Relaxed structures: I41/amd ScVO4(101) on P63/mmc BN(0001)

2 cells of ScVO4(101) on 11 of BN(0001), with [010] along [5-4-10]; the film is strained by +0.9% and −4.4% in the plane and +2.5% along its normal. The learned potential PET-MAD placed the film on the substrate, for up to three pairs of terminations. DFT then relaxed up to 6 Å on each side of the interface, with the rest of the substrate held and the rest of the film rigid, and the same atoms of each slab alone.

The interface (66 B, 66 N, 64 O, 16 Sc and 16 V atoms), relaxed in r2SCAN+rVV10:
228
Lattice="-1.2511 6.5011 0 -8.758 -2.1671 0 0 0 50.4" pbc="T T F"
N -7.49 -1.444 6.942
B -8.741 -0.722 6.943
B -6.239 -0.722 6.943
B -3.737 -0.722 6.943
N -8.742 0.723 6.942
N -6.239 0.723 6.942
N -3.737 0.723 6.942
N -1.235 0.723 6.942
B -7.49 1.445 6.943
B -4.988 1.445 6.943
B -2.486 1.445 6.943
N -7.49 2.89 6.942
N -4.988 2.89 6.942
N -2.486 2.89 6.942
B -8.741 3.612 6.943
B -6.239 3.612 6.943
B -3.737 3.612 6.943
B -1.234 3.612 6.943
N -6.239 5.057 6.942
N -3.737 5.057 6.942
N -1.235 5.057 6.942
B -2.486 5.779 6.943
B -7.516 -1.454 10.266
N -8.768 -0.731 10.266
N -6.265 -0.731 10.266
N -3.763 -0.732 10.266
B -8.768 0.713 10.266
B -6.265 0.713 10.266
B -3.763 0.713 10.266
B -1.261 0.713 10.266
N -7.517 1.436 10.266
N -5.014 1.436 10.266
N -2.512 1.436 10.266
B -7.516 2.88 10.266
B -5.014 2.88 10.266
B -2.512 2.88 10.266
N -8.768 3.603 10.266
N -6.266 3.603 10.266
N -3.763 3.603 10.266
N -1.261 3.603 10.266
B -6.265 5.047 10.266
B -3.763 5.047 10.266
B -1.261 5.047 10.266
N -2.512 5.77 10.266
N -7.507 -1.445 13.634
B -8.758 -0.722 13.634
B -6.256 -0.722 13.634
B -3.753 -0.722 13.634
N -8.758 0.722 13.634
N -6.256 0.722 13.634
N -3.753 0.722 13.634
N -1.251 0.722 13.634
B -7.507 1.445 13.634
B -5.005 1.445 13.634
B -2.502 1.445 13.634
N -7.507 2.889 13.634
N -5.005 2.889 13.634
N -2.502 2.889 13.634
B -8.758 3.612 13.634
B -6.256 3.612 13.634
B -3.753 3.612 13.634
B -1.251 3.612 13.634
N -6.256 5.056 13.634
N -3.753 5.056 13.634
N -1.251 5.056 13.634
B -2.502 5.779 13.634
B -7.507 -1.445 16.87
N -8.758 -0.722 16.87
N -6.256 -0.722 16.87
N -3.753 -0.722 16.87
B -8.758 0.722 16.87
B -6.256 0.722 16.87
B -3.753 0.722 16.87
B -1.251 0.722 16.87
N -7.507 1.445 16.87
N -5.005 1.445 16.87
N -2.502 1.445 16.87
B -7.507 2.889 16.87
B -5.005 2.889 16.87
B -2.502 2.889 16.87
N -8.758 3.612 16.87
N -6.256 3.612 16.87
N -3.753 3.612 16.87
N -1.251 3.612 16.87
B -6.256 5.056 16.87
B -3.753 5.056 16.87
B -1.251 5.056 16.87
N -2.502 5.779 16.87
N -7.495 -1.444 20.183
B -8.745 -0.72 20.186
B -6.243 -0.723 20.174
B -3.74 -0.721 20.173
N -8.746 0.725 20.188
N -6.243 0.721 20.17
N -3.742 0.724 20.171
N -1.238 0.724 20.19
B -7.493 1.445 20.18
B -4.993 1.446 20.172
B -2.491 1.445 20.183
N -7.495 2.889 20.177
N -4.993 2.891 20.172
N -2.489 2.889 20.186
B -8.745 3.612 20.185
B -6.244 3.613 20.172
B -3.74 3.611 20.177
B -1.239 3.614 20.189
N -6.242 5.058 20.169
N -3.741 5.055 20.177
N -1.24 5.059 20.187
B -2.491 5.78 20.186
N -3.737 -0.741 23.421
N -4.993 1.425 23.39
B -4.992 2.862 23.447
N -6.244 -0.745 23.473
B -6.241 0.7 23.463
B -3.742 0.701 23.455
N -7.492 1.421 23.503
N -2.488 1.421 23.54
B -7.493 2.864 23.483
N -8.741 3.587 23.479
N -6.238 3.592 23.482
B -6.239 5.043 23.462
B -3.743 5.043 23.534
B -7.48 -1.477 23.551
B -8.742 0.711 23.634
B -1.247 0.691 23.611
B -2.484 2.864 23.592
N -3.745 3.589 23.591
N -1.237 3.587 23.581
B -1.234 5.031 23.566
N -2.487 5.754 23.562
N -8.738 -0.753 23.755
O -4.319 1.397 26.32
O -4.947 5.299 26.335
O -8.719 0.993 26.352
O -9.346 3.58 26.362
Sc -8.604 -0.993 26.464
Sc -4.837 3.317 26.483
O -6.51 -0.593 26.811
O -1.736 0.697 26.775
O -6.742 2.871 26.787
O -2.742 3.723 26.824
V -3.342 0.264 27.09
V -8.351 2.451 27.11
V -6.661 -0.585 28.456
V -2.902 3.741 28.465
O -8.351 -0.982 28.555
O -4.596 3.336 28.551
O -3.405 0.231 28.846
O -8.407 2.404 28.865
O -6.13 0.859 29.225
O -1.879 2.637 29.241
O -6.884 4.809 29.228
O -2.376 5.189 29.227
Sc -1.31 0.696 29.702
Sc -6.32 2.869 29.701
Sc -4.623 -0.087 30.591
Sc -0.869 4.248 30.602
O -9.022 0.151 31.122
O -4.788 1.94 31.09
O -9.796 4.108 31.088
O -5.269 4.482 31.115
O -2.525 0.395 31.326
O -7.527 2.564 31.328
O -6.412 -0.605 31.777
O -2.659 3.729 31.777
V -8.039 -0.974 31.916
V -4.285 3.36 31.916
V -2.689 0.355 33.041
V -7.694 2.522 33.041
O -4.318 -0.012 33.17
O -9.323 2.155 33.17
O -8.25 -1.008 33.621
O -4.496 3.327 33.621
O -6.726 1.403 33.86
O -2.235 1.772 33.903
O -7.239 3.939 33.903
O -2.973 5.737 33.86
Sc -6.075 -0.519 34.288
Sc -2.322 3.815 34.288
Sc -0.715 0.875 35.326
Sc -5.72 3.042 35.326
O -5.074 1.116 35.749
O -0.807 2.918 35.705
O -5.812 5.085 35.705
O -1.321 5.45 35.749
O -7.3 -0.806 35.992
O -3.546 3.528 35.992
O -2.478 0.369 36.432
O -7.483 2.535 36.432
V -4.105 -0.001 36.57
V -9.11 2.166 36.57
V -7.513 -0.839 37.695
V -3.76 3.495 37.695
O -0.385 0.962 37.824
O -5.389 3.129 37.824
O -4.316 -0.034 38.275
O -9.321 2.133 38.275
O -7.034 0.585 38.529
O -2.787 2.372 38.501
O -7.792 4.539 38.501
O -3.281 4.919 38.529
Sc -2.2 0.44 39.04
Sc -7.205 2.607 39.04
Sc -5.487 -0.332 39.907
Sc -1.734 4.003 39.907
O -5.678 1.678 40.357
O -1.181 2.058 40.374
O -6.186 4.225 40.374
O -1.924 6.012 40.357
O -3.395 0.133 40.819
O -8.399 2.3 40.819
O -7.205 -0.798 41.047
O -3.452 3.537 41.047
V -8.902 -1.214 41.124
V -5.149 3.121 41.124
V -3.454 0.111 42.595
V -8.458 2.278 42.595
O -0.305 0.944 42.757
O -5.31 3.111 42.757
O -5.069 -0.269 42.895
O -1.316 4.065 42.895
Sc -6.956 -0.785 43.079
Sc -3.203 3.549 43.079
O -7.543 1.101 43.374
O -3.089 1.572 43.356
O -8.094 3.739 43.356
O -3.789 5.435 43.374

The strained slab of I41/amd ScVO4(101) alone (64 O, 16 Sc and 16 V atoms), relaxed in r2SCAN+rVV10:
96
Lattice="-1.2511 6.5011 0 -8.758 -2.1671 0 0 0 30.24" pbc="T T F"
O -8.698 0.944 6.594
O -4.255 1.409 6.577
O -9.26 3.576 6.577
O -4.945 5.278 6.594
Sc -8.585 -1.035 6.841
Sc -4.832 3.299 6.841
O -1.708 0.632 7.133
O -6.713 2.799 7.133
O -6.485 -0.601 7.177
O -2.732 3.733 7.177
V -3.34 0.236 7.367
V -8.344 2.403 7.367
V -6.652 -0.609 8.811
V -2.898 3.725 8.811
O -8.347 -1.022 8.884
O -4.594 3.313 8.884
O -3.431 0.204 9.131
O -8.435 2.371 9.131
O -6.138 0.836 9.578
O -1.87 2.615 9.568
O -6.875 4.782 9.568
O -2.384 5.17 9.578
Sc -1.32 0.675 10.014
Sc -6.325 2.842 10.014
Sc -4.609 -0.099 10.912
Sc -0.855 4.235 10.912
O -9.011 0.14 11.442
O -4.783 1.927 11.409
O -9.788 4.094 11.409
O -5.257 4.474 11.442
O -2.525 0.383 11.641
O -7.529 2.55 11.641
O -6.404 -0.617 12.096
O -2.651 3.717 12.096
V -8.031 -0.987 12.234
V -4.277 3.348 12.234
V -2.681 0.343 13.359
V -7.686 2.51 13.359
O -4.311 -0.024 13.489
O -9.315 2.143 13.489
O -8.242 -1.02 13.939
O -4.489 3.314 13.939
O -6.719 1.39 14.179
O -2.227 1.759 14.222
O -7.231 3.926 14.222
O -2.965 5.725 14.179
Sc -6.067 -0.531 14.607
Sc -2.314 3.803 14.607
Sc -0.707 0.862 15.645
Sc -5.712 3.029 15.645
O -0.799 2.905 16.024
O -5.804 5.072 16.024
O -5.066 1.104 16.068
O -1.313 5.438 16.068
O -7.292 -0.818 16.31
O -3.538 3.516 16.31
O -2.47 0.356 16.751
O -7.475 2.523 16.751
V -4.097 -0.013 16.889
V -9.102 2.154 16.889
V -7.506 -0.851 18.014
V -3.752 3.483 18.014
O -0.377 0.949 18.143
O -5.381 3.116 18.143
O -4.308 -0.047 18.594
O -9.313 2.12 18.594
O -7.026 0.573 18.848
O -2.779 2.359 18.82
O -7.784 4.527 18.82
O -3.273 4.907 18.848
Sc -2.192 0.427 19.359
Sc -7.197 2.594 19.359
Sc -5.479 -0.344 20.226
Sc -1.726 3.99 20.226
O -5.67 1.666 20.676
O -1.173 2.046 20.693
O -6.178 4.213 20.693
O -1.916 6 20.676
O -3.387 0.121 21.138
O -8.392 2.288 21.138
V -8.894 -1.226 21.443
O -7.197 -0.81 21.366
V -5.141 3.108 21.443
O -3.444 3.524 21.366
V -3.446 0.099 22.914
V -8.45 2.266 22.914
O -0.297 0.932 23.076
O -5.302 3.099 23.076
O -5.061 -0.281 23.214
O -1.308 4.053 23.214
Sc -6.948 -0.797 23.398
Sc -3.195 3.537 23.398
O -7.535 1.089 23.693
O -3.081 1.56 23.675
O -8.086 3.727 23.675
O -3.781 5.423 23.693
